Relaxed structures: β-Al0.25In0.5Ga1.25O3/β-Al1.25In0.5Ga0.25O3 on β-Ga2O3(010)

Each layer is strained to the substrate's lattice, and an alloy is one ordered cell. In a superlattice, the layers' middles were held while the interfaces relaxed.

A superlattice of the two layers (Al21Ga21In14O84), relaxed in r2SCAN:
140
Lattice="5.809 0 0 -2.9251 11.8998 0 0 0 21.8423" pbc="T T T"
Ga 4.341 1.037 -0.001
O 0.194 1.816 0.019
O 2.671 1.87 0.003
In 2.933 4.001 0.016
O 2.816 6.124 0.049
In -0.061 7.9 0.031
O -1.459 11.829 1.526
O 4.324 0.115 1.591
Al 1.301 1.758 1.581
O 1.474 3.692 1.59
O 4.286 3.854 1.59
Ga 0.004 4.796 1.563
Ga 2.88 7.09 1.616
O -1.409 8.03 1.596
O 1.393 8.16 1.589
Ga 1.618 10.15 1.563
Ga 4.35 1.059 3.169
O 0.209 1.824 3.162
O 2.672 1.863 3.158
In 2.941 3.995 3.165
O 0.052 5.751 3.159
O 2.822 6.113 3.179
In -0.075 7.896 3.174
O 0.183 10.033 3.173
O 2.756 10.059 3.161
Ga -1.436 10.937 3.151
O 4.34 0.115 4.749
Al 1.305 1.785 4.749
O 1.483 3.7 4.749
O 4.283 3.84 4.749
Ga 0 4.782 4.749
Ga 2.872 7.082 4.749
O -1.412 8.013 4.749
O 1.377 8.135 4.749
Ga 1.595 10.135 4.749
O -1.459 11.873 4.749
Ga 4.351 1.062 6.332
O 0.203 1.846 6.332
O 2.676 1.874 6.332
In 2.944 4.003 6.332
O 0.05 5.745 6.332
O 2.825 6.119 6.332
In -0.081 7.885 6.332
O 0.179 10.027 6.332
O 2.751 10.049 6.332
Ga -1.443 10.927 6.332
O 4.335 0.119 7.913
Al 1.298 1.781 7.91
O 1.478 3.699 7.915
O 4.284 3.854 7.915
Ga 0.002 4.796 7.938
Ga 2.879 7.087 7.898
O -1.402 8.011 7.918
O 1.384 8.136 7.907
Ga 1.592 10.141 7.916
O -1.454 11.872 7.915
Ga 4.346 1.049 9.503
O 0.205 1.814 9.493
O 2.672 1.867 9.509
In 2.937 3.995 9.498
O 2.826 6.113 9.463
In -0.057 7.874 9.484
O 0.188 10.03 9.49
O 2.749 10.071 9.498
Ga -1.434 10.928 9.505
O 0.068 5.715 9.561
O 4.318 3.92 11.046
Ga 2.892 7.085 11.027
O -1.404 8.037 11.048
O 4.328 0.14 11.108
Al 1.297 1.756 11.073
O 1.426 3.703 11.064
Al 0.01 4.77 11.078
O 1.405 8.156 11.054
Ga 1.605 10.159 11.089
O -1.452 11.826 11.121
Al 4.345 1.031 12.635
O 0.154 1.778 12.618
O 2.729 1.855 12.617
In 2.943 3.99 12.606
O 0.068 5.684 12.616
O 2.813 6.115 12.591
In -0.045 7.865 12.601
Al -1.449 10.9 12.641
O 0.144 10.048 12.668
O 2.756 10.127 12.677
Ga 2.881 7.106 14.141
O 1.426 8.224 14.15
O 4.324 0.122 14.153
Al 1.293 1.735 14.158
O 1.421 3.692 14.155
O 4.323 3.926 14.152
Al 0.014 4.778 14.159
O -1.394 8.018 14.153
Al 1.561 10.182 14.171
O -1.44 11.806 14.164
Al 4.338 1 15.693
O 0.151 1.743 15.693
O 2.725 1.835 15.693
In 2.935 3.978 15.693
O 0.078 5.701 15.693
O 2.804 6.117 15.693
In -0.027 7.884 15.693
O 0.157 10.068 15.693
O 2.72 10.161 15.693
Al -1.46 10.895 15.693
O 4.319 0.119 17.23
Al 1.289 1.72 17.23
O 1.415 3.685 17.23
O 4.324 3.931 17.23
Al 0.015 4.78 17.23
Ga 2.889 7.115 17.23
O -1.395 8.045 17.23
O 1.436 8.24 17.23
Al 1.572 10.192 17.23
O -1.445 11.788 17.23
Al 4.341 1.015 18.755
O 0.152 1.759 18.767
O 2.727 1.847 18.77
In 2.937 3.993 18.769
O 0.067 5.7 18.759
O 2.798 6.126 18.782
In -0.033 7.879 18.775
O 0.153 10.061 18.764
O 2.725 10.148 18.76
Al -1.462 10.894 18.769
O 4.324 0.094 20.26
Al 1.303 1.744 20.3
O 1.421 3.707 20.301
O 4.319 3.924 20.318
Al 0.008 4.779 20.291
Ga 2.876 7.113 20.336
O -1.404 8.033 20.311
O 1.42 8.231 20.322
Al 1.567 10.173 20.287
O -1.449 11.809 20.299
O 0.066 5.735 21.796
O 0.138 10.065 21.809
O 2.752 10.138 21.8
Al -1.452 10.918 21.834
